Relaxed structures: Pm-3m HoHg(110) on Fm-3m Cu(110)

1 cell of HoHg(110) on 2 of Cu(110), with [001] along [001]; the film is strained by −2.5% and −2.5% in the plane and +2.2% along its normal. The learned potential PET-MAD placed the film on the substrate, for up to three pairs of terminations. DFT then relaxed up to 6 Å on each side of the interface, with the rest of the substrate held and the rest of the film rigid, and the same atoms of each slab alone.

The interface (20 Cu, 5 Hg and 5 Ho atoms), relaxed in r2SCAN+rVV10:
30
Lattice="0 3.5694 0 -5.0479 0 0 0 0 38.4" pbc="T T F"
Cu -3.782 1.783 7.168
Cu -1.258 1.783 7.168
Cu -5.044 3.568 8.303
Cu -2.52 3.568 8.303
Cu -3.781 1.785 9.601
Cu -1.257 1.785 9.601
Cu -5.046 0 10.836
Cu -2.523 0 10.836
Cu -3.786 1.785 12.074
Cu -1.262 1.785 12.074
Cu -2.526 0 13.336
Cu -0.003 0 13.335
Cu -3.79 1.785 14.59
Cu -1.267 1.785 14.585
Cu -2.53 0.001 15.837
Cu -0.006 0.001 15.837
Cu -3.794 1.786 17.111
Cu -1.27 1.786 17.133
Cu -5.047 0.001 18.311
Cu -2.542 0.001 18.31
Ho -1.272 1.787 20.196
Hg -3.796 0.003 20.696
Hg -1.274 0.003 22.945
Ho -3.798 1.788 23.147
Hg -3.798 0.003 25.701
Ho -1.274 1.788 25.701
Ho -3.797 1.783 28.33
Hg -1.273 0.008 28.514
Hg -3.805 0.014 31.015
Ho -1.279 1.798 31.157

The strained slab of Pm-3m HoHg(110) alone (5 Hg and 5 Ho atoms), relaxed in r2SCAN+rVV10:
10
Lattice="0 3.5694 0 -5.0479 0 0 0 0 24" pbc="T T F"
Ho -1.276 1.791 6.744
Hg -3.8 0.007 6.839
Hg -1.276 0.008 9.334
Ho -3.8 1.793 9.414
Hg -3.802 0.006 11.994
Ho -1.278 1.791 11.994
Ho -3.801 1.786 14.623
Hg -1.277 0.012 14.807
Hg -3.809 0.018 17.308
Ho -1.283 1.802 17.45
